Relaxed structures from a DFT study of randomly placed Al vacancies in Cu3Al (Pmmn); 6.2 per 100 lattice sites, or 25% of the Al sites

They can include metastable forms, forms that only their symmetry keeps from distorting, and reference structures, such as a clean host or a free molecule. Many lattices were held, and may come from another functional. Learned potentials proposed many of the starting structures, and made any amorphous part.

A periodic cell (36 Al and 144 Cu atoms), relaxed in PBEsol with the lattice free:
180
Lattice="-8.2957 -10.1381 -0.0015 -8.2904 5.0635 -8.8359 8.277 -5.0552 -8.8186" pbc="T T T"
Cu -8.29 -8.918 -16.87
Al -6.231 -7.635 -16.183
Al -2.06 -2.508 -16.209
Cu -8.302 -7.602 -14.711
Cu -4.158 -7.616 -14.697
Al -4.169 -5.065 -14.729
Cu -4.146 -2.524 -14.712
Cu 0.052 -2.49 -14.748
Cu -10.346 -8.879 -14.002
Cu -6.285 -8.927 -14.006
Cu -10.325 -6.314 -14.002
Cu -6.27 -6.328 -14.001
Cu -2.072 -6.32 -13.971
Cu -6.275 -3.81 -14
Cu -2.063 -3.787 -13.982
Cu 2.072 -1.303 -14.027
Cu -2.034 -1.234 -14.004
Cu -8.307 -6.31 -12.556
Cu -8.304 -3.803 -12.552
Cu 0.021 -1.227 -12.585
Cu -4.099 -11.5 -12.533
Cu -8.314 -8.866 -12.548
Cu -4.153 -8.901 -12.523
Cu -12.468 -6.332 -12.486
Cu -4.151 -6.342 -12.51
Cu 0.053 -6.342 -12.488
Cu -4.15 -3.769 -12.516
Cu 0.017 -3.772 -12.527
Cu -4.164 -1.238 -12.517
Cu -4.206 1.321 -12.511
Cu -6.224 -10.152 -11.815
Cu -2.087 -10.214 -11.793
Al -10.39 -7.582 -11.771
Al -6.248 -7.615 -11.799
Al -2.062 -7.615 -11.767
Cu -10.401 -5.059 -11.793
Cu -6.24 -5.061 -11.807
Cu 2.116 -5.105 -11.757
Cu -2.066 -5.046 -11.779
Al 2.093 -2.556 -11.779
Al -6.242 -2.5 -11.79
Al -2.064 -2.49 -11.773
Cu -2.073 0.023 -11.808
Cu -6.241 0.065 -11.797
Cu -0.037 -12.685 -10.267
Al -4.151 -10.181 -10.319
Al -8.314 -10.116 -10.319
Al -0.013 -10.147 -10.285
Cu -8.318 -7.595 -10.256
Cu -4.152 -7.606 -10.287
Cu 0.027 -7.599 -10.291
Cu -12.485 -7.515 -10.314
Al -8.325 -5.068 -10.309
Al 0.027 -5.058 -10.289
Al -4.153 -5.049 -10.295
Cu -12.444 -2.594 -10.297
Cu 4.188 -2.616 -10.338
Cu -8.293 -2.513 -10.278
Cu -4.154 -2.497 -10.278
Cu -0.005 -2.512 -10.284
Al -8.293 0.032 -10.324
Al -4.154 0.063 -10.302
Cu -2.089 -11.44 -9.596
Cu -6.232 -8.886 -9.564
Cu 2.062 -8.836 -9.601
Cu -10.431 -6.317 -9.557
Cu -6.238 -6.324 -9.563
Cu 2.092 -6.325 -9.605
Cu -14.482 -3.867 -9.564
Cu -10.388 -3.817 -9.58
Cu -6.235 -3.78 -9.555
Cu 2.1 -3.815 -9.565
Cu 6.204 -3.819 -9.581
Cu -10.37 -1.25 -9.576
Cu 2.065 -1.275 -9.563
Cu -6.207 1.338 -9.589
Cu -6.205 3.773 -9.554
Cu -2.082 -8.881 -9.549
Cu -10.396 -8.807 -9.502
Cu -2.067 -6.313 -9.544
Cu -2.07 -3.764 -9.542
Cu -6.209 -1.212 -9.546
Cu -2.094 -1.203 -9.528
Cu 4.14 -6.299 -8.167
Cu -4.159 -11.445 -8.11
Cu -0.009 -11.403 -8.056
Cu -8.348 -8.861 -8.068
Cu -4.164 -8.881 -8.091
Cu -0.005 -8.876 -8.055
Cu 4.142 -8.831 -8.119
Cu -12.466 -6.378 -8.116
Cu -8.361 -6.369 -8.075
Cu -4.161 -6.335 -8.084
Cu -0.006 -6.304 -8.052
Cu -12.434 -3.87 -8.136
Cu -8.292 -3.808 -8.075
Cu -4.147 -3.753 -8.084
Cu 4.153 -3.817 -8.146
Cu -12.431 -1.296 -8.118
Cu -8.291 -1.261 -8.095
Cu -0.029 -1.249 -8.087
Cu -8.234 1.29 -8.116
Cu -4.178 1.329 -8.098
Cu -8.252 3.778 -8.086
Cu -0.015 -3.789 -8.049
Cu -4.152 -1.189 -8.035
Al -2.074 -12.678 -7.365
Cu -6.238 -10.153 -7.351
Cu -2.059 -10.142 -7.365
Cu 2.045 -10.13 -7.372
Al 2.058 -7.584 -7.363
Cu -14.528 -5.157 -7.374
Cu -10.39 -5.125 -7.395
Cu -6.216 -5.059 -7.359
Cu 2.052 -5.06 -7.387
Cu 6.235 -5.072 -7.376
Al -10.365 -2.561 -7.369
Cu -10.359 0.012 -7.393
Cu -6.175 0.094 -7.355
Al -6.257 -7.607 -7.339
Al -2.071 -7.593 -7.333
Cu -2.058 -5.041 -7.335
Al -6.21 -2.482 -7.323
Al -2.091 -2.475 -7.303
Al 2.052 -2.549 -7.332
Cu -2.159 0.115 -7.288
Al -4.157 -10.155 -5.865
Cu -8.345 -7.635 -5.862
Cu -4.168 -7.599 -5.857
Cu -0.012 -7.581 -5.868
Al -12.448 -5.14 -5.915
Al -8.308 -5.099 -5.87
Al 4.135 -5.052 -5.907
Al -4.135 -5.013 -5.857
Cu 4.122 -2.527 -5.855
Al -8.246 0.004 -5.9
Al -0.058 -0.028 -5.854
Cu -4.119 2.431 -5.928
Cu -0.025 -2.57 -5.842
Cu -8.283 -2.541 -5.847
Cu -4.154 -2.454 -5.831
Cu -2.06 -8.874 -5.154
Cu -10.373 -6.406 -5.193
Cu 2.032 -6.301 -5.167
Cu -10.375 -3.848 -5.153
Cu -6.166 1.26 -5.184
Cu -6.248 -8.913 -5.109
Cu -6.222 -6.33 -5.125
Cu -2.048 -6.286 -5.147
Cu -6.219 -3.759 -5.101
Cu -2.061 -3.753 -5.102
Cu 2.014 -3.813 -5.131
Cu 2.039 -1.318 -5.062
Cu -6.163 -1.245 -5.102
Cu -2.138 -1.244 -5.065
Cu -2.111 1.283 -5.084
Cu -8.338 -6.395 -3.671
Cu -4.161 -6.329 -3.675
Cu -0.009 -6.281 -3.724
Cu -8.272 -3.81 -3.667
Cu -0.016 -3.778 -3.696
Cu -4.153 -3.724 -3.652
Cu -4.135 1.183 -3.712
Cu -8.37 -8.889 -3.644
Cu -4.173 -8.895 -3.63
Cu -4.146 -1.265 -3.626
Cu -0.061 -1.313 -3.646
Al -2.078 -7.588 -2.952
Cu -6.222 -5.033 -2.952
Cu -2.077 -5.004 -2.972
Cu -6.217 -10.221 -2.911
Al -6.249 -7.64 -2.915
Cu -2.142 0.003 -2.918
Al -4.142 -5.045 -1.491
Cu -4.148 -2.484 -1.504
Cu 0.019 -2.523 -1.491
Al -0.01 -0.024 -1.468
Cu -2.069 -3.753 -0.798
Cu -2.101 -1.268 -0.803
Cu -6.209 -6.352 -0.727

A periodic cell (36 Al and 144 Cu atoms), relaxed in PBEsol with the lattice free:
180
Lattice="-12.4205 0.0009 0.0059 0.0049 -10.1611 -8.7972 -0.0036 -10.1626 8.7989" pbc="T T T"
Cu -10.338 -10.166 -7.362
Cu -2.06 -10.167 -7.36
Cu -6.152 -10.171 -7.348
Cu -0.054 -12.695 -5.879
Al -8.259 -10.163 -5.875
Al -0.035 -10.155 -5.883
Cu -0.062 -7.615 -5.873
Cu -8.278 -12.699 -5.835
Cu -4.133 -12.713 -5.842
Cu -8.283 -7.624 -5.84
Cu -4.143 -7.599 -5.832
Cu -2.123 -13.976 -5.212
Cu -2.141 -11.425 -5.223
Cu -2.151 -8.888 -5.23
Cu -2.141 -6.327 -5.223
Cu -10.357 -13.978 -5.133
Cu -6.164 -13.988 -5.14
Cu -10.36 -11.423 -5.14
Cu -6.158 -11.412 -5.141
Cu -10.364 -8.896 -5.14
Cu -6.16 -8.913 -5.139
Cu -10.359 -6.344 -5.128
Cu -6.186 -6.342 -5.125
Cu -8.267 -13.969 -3.653
Cu -4.126 -13.995 -3.706
Cu -0.017 -13.98 -3.664
Cu -8.279 -11.432 -3.655
Cu -4.133 -11.398 -3.688
Cu -0.024 -11.433 -3.696
Cu -8.28 -8.883 -3.667
Cu -4.14 -8.913 -3.679
Cu -0.028 -8.876 -3.687
Cu -4.132 -6.304 -3.705
Cu -0.044 -6.34 -3.684
Cu -8.278 -6.335 -3.616
Al -2.087 -12.695 -2.966
Cu -10.367 -10.157 -2.952
Cu -2.109 -10.158 -2.989
Al -2.107 -7.616 -2.973
Cu -2.088 -5.035 -2.965
Cu -10.385 -15.243 -2.929
Cu -6.177 -15.24 -2.944
Cu -2.041 -15.226 -2.941
Al -10.371 -12.713 -2.934
Al -6.174 -12.685 -2.941
Cu -6.155 -10.156 -2.936
Al -10.365 -7.603 -2.935
Al -6.187 -7.622 -2.932
Cu -10.348 -5.076 -2.937
Cu -6.207 -5.08 -2.934
Al -8.276 -15.254 -1.456
Cu -0.024 -12.757 -1.464
Al -0.031 -10.175 -1.468
Al -8.263 -10.149 -1.462
Cu -8.278 -7.575 -1.45
Cu -0.036 -7.619 -1.455
Al -0.029 -5.07 -1.464
Cu -0.063 -2.548 -1.463
Cu -8.261 -17.824 -1.438
Cu -4.115 -17.785 -1.388
Cu -0.016 -17.732 -1.442
Al -4.107 -15.227 -1.427
Cu -8.271 -12.702 -1.443
Cu -4.129 -12.643 -1.438
Cu -4.131 -7.67 -1.434
Al -4.126 -5.083 -1.431
Cu -8.272 -2.549 -1.443
Cu -4.099 -2.543 -1.41
Cu -10.317 -19.075 -0.746
Cu -6.211 -19.079 -0.719
Cu -2.065 -19.009 -0.67
Cu -10.382 -16.496 -0.735
Cu -6.177 -16.506 -0.703
Cu -2.035 -16.475 -0.693
Cu -10.384 -14.001 -0.74
Cu -6.185 -13.966 -0.719
Cu -2.06 -13.933 -0.698
Cu -10.361 -11.431 -0.734
Cu -6.164 -11.401 -0.726
Cu -2.102 -11.425 -0.73
Cu -10.36 -8.89 -0.734
Cu -6.171 -8.901 -0.726
Cu -2.114 -8.918 -0.735
Cu -2.088 -6.401 -0.685
Cu -10.329 -6.32 -0.747
Cu -6.222 -6.335 -0.74
Cu -10.314 -3.828 -0.747
Cu -6.235 -3.836 -0.729
Cu -2.081 -3.802 -0.702
Cu -10.303 -1.252 -0.75
Cu -6.232 -1.26 -0.727
Cu -2.071 -1.303 -0.716
Cu -8.266 -19.084 0.705
Cu -0.035 -19.024 0.731
Cu -8.258 -16.534 0.739
Cu -0.04 -16.5 0.723
Cu -8.263 -13.973 0.742
Cu -0.029 -13.994 0.692
Cu -0.061 -11.475 0.722
Cu -8.28 -11.436 0.742
Cu -4.096 -11.422 0.73
Cu -8.278 -8.867 0.733
Cu -4.097 -8.902 0.735
Cu -0.06 -8.883 0.73
Cu -0.047 -6.37 0.736
Cu -8.272 -6.318 0.696
Cu -8.272 -3.818 0.709
Cu -0.063 -3.793 0.742
Cu -8.267 -1.264 0.707
Cu -0.044 -1.29 0.723
Cu -4.051 -16.508 0.829
Cu -4.079 -13.947 0.791
Cu -4.092 -6.372 0.792
Cu -4.067 -3.816 0.817
Cu -4.059 -1.291 0.828
Cu -4.063 -19.053 0.853
Cu -10.349 -15.247 1.448
Cu -2.07 -15.197 1.445
Cu -2.08 -10.171 1.433
Cu -10.347 -5.074 1.439
Al -10.363 -2.54 1.446
Al -10.365 -17.787 1.45
Al -6.174 -17.794 1.473
Cu -6.135 -15.238 1.488
Al -10.379 -12.712 1.461
Al -6.174 -12.7 1.479
Cu -10.36 -10.163 1.457
Cu -6.195 -10.159 1.459
Al -10.369 -7.61 1.458
Al -6.186 -7.609 1.461
Cu -6.158 -5.081 1.451
Cu -2.089 -5.12 1.467
Al -6.181 -2.546 1.46
Al -0.03 -15.236 2.923
Cu -0.051 -12.711 2.932
Al -4.124 -10.178 2.943
Al -0.032 -10.179 2.924
Cu -4.113 -7.589 2.949
Cu -0.044 -7.628 2.926
Al -8.261 -5.08 2.924
Al -0.028 -5.085 2.933
Al -8.26 -15.247 2.955
Cu -8.28 -12.703 2.959
Cu -4.12 -12.748 2.963
Al -8.279 -10.158 2.96
Cu -8.28 -7.621 2.96
Cu -2.122 -13.97 3.631
Cu -2.084 -11.497 3.646
Cu -2.081 -8.886 3.628
Cu -2.105 -6.342 3.632
Cu -10.354 -13.98 3.678
Cu -6.169 -13.996 3.684
Cu -10.354 -11.431 3.679
Cu -6.207 -11.433 3.697
Cu -10.36 -8.898 3.676
Cu -6.2 -8.893 3.69
Cu -10.358 -6.344 3.671
Cu -6.156 -6.329 3.662
Cu -4.098 -13.959 5.135
Cu -0.067 -13.944 5.127
Cu -0.049 -11.457 5.133
Cu -0.025 -8.897 5.124
Cu -8.269 -6.354 5.136
Cu -4.125 -6.333 5.119
Cu -8.281 -13.987 5.184
Cu -4.088 -11.467 5.161
Cu -8.28 -11.422 5.191
Cu -8.277 -8.905 5.191
Cu -4.114 -8.893 5.15
Cu -0.008 -6.343 5.155
Al -10.362 -12.704 5.88
Al -6.201 -12.712 5.889
Cu -10.34 -10.162 5.863
Cu -6.208 -10.165 5.886
Cu -2.072 -10.209 5.85
Al -10.361 -7.623 5.881
Al -6.191 -7.624 5.883
Al -2.066 -7.607 5.879
Al -0.017 -10.165 7.338
Al -4.116 -10.175 7.399

A periodic cell (36 Al and 144 Cu atoms), relaxed in PBEsol with the lattice free:
180
Lattice="-8.2883 -10.1491 -0.0138 -8.2893 10.1501 -0.0077 -0.0172 -0.0039 -13.2122" pbc="T T T"
Cu -8.291 1.229 -12.605
Cu -8.291 3.812 -12.604
Cu -8.341 -8.858 -12.49
Cu -8.331 -6.362 -12.506
Cu -12.433 -3.861 -12.541
Cu -8.276 -3.785 -12.495
Cu -4.189 -3.77 -12.486
Cu -12.435 -1.295 -12.514
Cu -8.266 -1.277 -12.506
Cu -12.441 1.274 -12.531
Cu -4.16 1.267 -12.451
Cu -12.445 3.802 -12.527
Cu -4.15 3.789 -12.526
Cu -8.3 6.314 -12.526
Cu -8.309 8.874 -12.495
Cu -4.184 -1.256 -12.437
Al -6.241 -7.607 -11.768
Cu -10.384 -5.133 -11.787
Cu -6.226 -5.027 -11.779
Al -10.359 -2.548 -11.777
Al -2.098 -2.533 -11.756
Cu -14.516 -0.013 -11.789
Cu -10.356 0.006 -11.798
Cu -6.212 -0.031 -11.775
Al -10.346 2.53 -11.797
Al -6.226 2.513 -11.785
Cu -6.232 5.049 -11.799
Cu -10.36 5.059 -11.8
Al -6.225 7.575 -11.779
Cu -2.137 0.051 -11.733
Cu -8.336 -7.613 -10.3
Al -8.302 -5.081 -10.307
Al -4.15 -5.059 -10.303
Cu -12.44 -2.546 -10.277
Cu -8.268 -2.536 -10.293
Cu -4.181 -2.493 -10.294
Al -12.433 -0.003 -10.296
Al -8.274 -0.006 -10.318
Al -0.036 0.009 -10.287
Cu -12.435 2.536 -10.295
Cu -8.291 2.527 -10.298
Cu -4.123 2.481 -10.311
Al -4.153 5.039 -10.305
Al -8.296 5.056 -10.3
Cu -8.297 7.606 -10.264
Cu -10.377 -6.371 -9.591
Cu -6.219 -6.338 -9.551
Cu -10.374 -3.818 -9.552
Cu -6.221 -3.776 -9.602
Cu -14.514 -1.278 -9.551
Cu -6.199 -1.256 -9.6
Cu -2.127 -1.247 -9.554
Cu -6.185 1.238 -9.564
Cu -14.511 1.257 -9.554
Cu -2.114 1.262 -9.573
Cu -10.361 -1.261 -9.543
Cu -10.352 1.259 -9.54
Cu -10.361 3.803 -9.548
Cu -6.229 3.783 -9.54
Cu -10.363 6.339 -9.548
Cu -6.227 6.318 -9.539
Cu -8.299 -8.881 -8.087
Cu -8.299 -6.355 -8.09
Cu -12.446 -3.818 -8.094
Cu -8.294 -3.797 -8.095
Cu -4.162 -3.793 -8.089
Cu -12.441 -1.26 -8.055
Cu -4.165 -1.251 -8.123
Cu -8.298 -1.245 -8.062
Cu -4.152 1.243 -8.123
Cu -12.43 1.259 -8.069
Cu -8.291 1.256 -8.059
Cu -12.435 3.799 -8.098
Cu -8.299 3.798 -8.054
Cu -4.156 3.774 -8.086
Cu -8.299 8.868 -8.076
Cu -8.292 6.315 -8.044
Cu -10.375 -5.072 -7.359
Cu -6.22 -5.075 -7.368
Al -6.235 -2.514 -7.358
Cu -6.247 0.001 -7.356
Cu -2.097 -0.012 -7.354
Al -10.369 -2.516 -7.33
Cu -14.476 -0.009 -7.339
Cu -10.373 0.006 -7.308
Al -14.494 2.522 -7.333
Al -10.355 2.527 -7.316
Al -6.239 2.52 -7.313
Al -2.095 2.528 -7.348
Cu -10.341 5.059 -7.333
Cu -6.257 5.053 -7.32
Al -10.368 7.592 -7.335
Al -6.226 7.593 -7.315
Cu -8.293 -7.614 -5.853
Al -8.292 -5.063 -5.872
Cu -12.444 -2.488 -5.862
Cu -8.302 -2.464 -5.854
Cu -4.155 -2.543 -5.851
Al -4.186 0.009 -5.874
Cu -12.417 2.46 -5.852
Al -12.42 5.026 -5.869
Al -4.184 5.075 -5.85
Al -8.289 10.135 -5.859
Cu -8.296 2.539 -5.839
Cu -4.177 2.539 -5.827
Cu -8.302 7.525 -5.835
Cu -6.207 -6.398 -5.097
Cu -10.39 -6.327 -5.131
Cu -10.378 -3.784 -5.135
Cu -6.221 -3.815 -5.141
Cu -14.499 -1.265 -5.145
Cu -2.081 -1.29 -5.13
Cu -10.364 -1.207 -5.149
Cu -6.272 -1.23 -5.135
Cu -14.473 1.253 -5.119
Cu -10.337 1.256 -5.118
Cu -6.296 1.273 -5.095
Cu -2.097 1.259 -5.121
Cu -10.32 3.761 -5.091
Cu -6.272 3.778 -5.068
Cu -10.328 6.274 -5.131
Cu -6.265 6.296 -5.115
Cu -8.269 -8.855 -3.671
Cu -8.277 -6.348 -3.668
Cu -8.296 -3.759 -3.685
Cu -4.163 -3.816 -3.672
Cu -4.16 -1.265 -3.662
Cu -12.449 -1.22 -3.73
Cu -8.311 -1.162 -3.653
Cu -12.422 1.282 -3.704
Cu -8.322 1.309 -3.659
Cu -12.432 3.752 -3.673
Cu -8.298 8.85 -3.671
Cu -12.45 -3.804 -3.648
Cu -4.223 1.31 -3.641
Cu -8.294 3.785 -3.647
Cu -4.201 3.825 -3.605
Cu -8.296 6.251 -3.616
Cu -6.224 -5.115 -2.962
Cu -14.501 0.043 -2.972
Cu -10.347 0.063 -2.976
Cu -10.333 5.006 -2.957
Cu -10.408 -5.049 -2.943
Al -10.366 -2.488 -2.948
Al -6.242 -2.499 -2.934
Cu -2.088 -0.001 -2.943
Cu -6.285 0.065 -2.934
Al -2.104 2.551 -2.911
Cu -6.239 5.019 -2.924
Al -10.357 7.572 -2.941
Al -6.225 7.586 -2.938
Al -8.289 -10.122 -1.48
Cu -8.276 -7.6 -1.475
Al -8.289 -5.063 -1.48
Cu -12.432 -2.575 -1.475
Cu -8.278 -2.479 -1.459
Al -12.409 0.014 -1.511
Cu -12.413 2.542 -1.531
Cu -8.268 2.539 -1.543
Cu -4.19 2.59 -1.459
Al -12.424 5.071 -1.491
Cu -8.288 7.589 -1.452
Cu -4.15 -2.528 -1.445
Al -4.179 0.03 -1.446
Cu -6.21 -6.341 -0.781
Cu -10.378 -3.806 -0.757
Cu -14.496 -1.278 -0.763
Cu -10.308 -1.218 -0.766
Cu -14.495 1.294 -0.797
Cu -10.302 1.29 -0.834
Cu -6.249 1.296 -0.807
Cu -10.308 3.784 -0.826
Cu -6.226 3.805 -0.816
Cu -10.316 6.308 -0.76
Cu -6.213 6.272 -0.777
Cu -10.405 -6.319 -0.742
Cu -6.22 -3.754 -0.714
Cu -6.236 -1.242 -0.711
Cu -2.081 -1.243 -0.727
Cu -2.103 1.323 -0.675
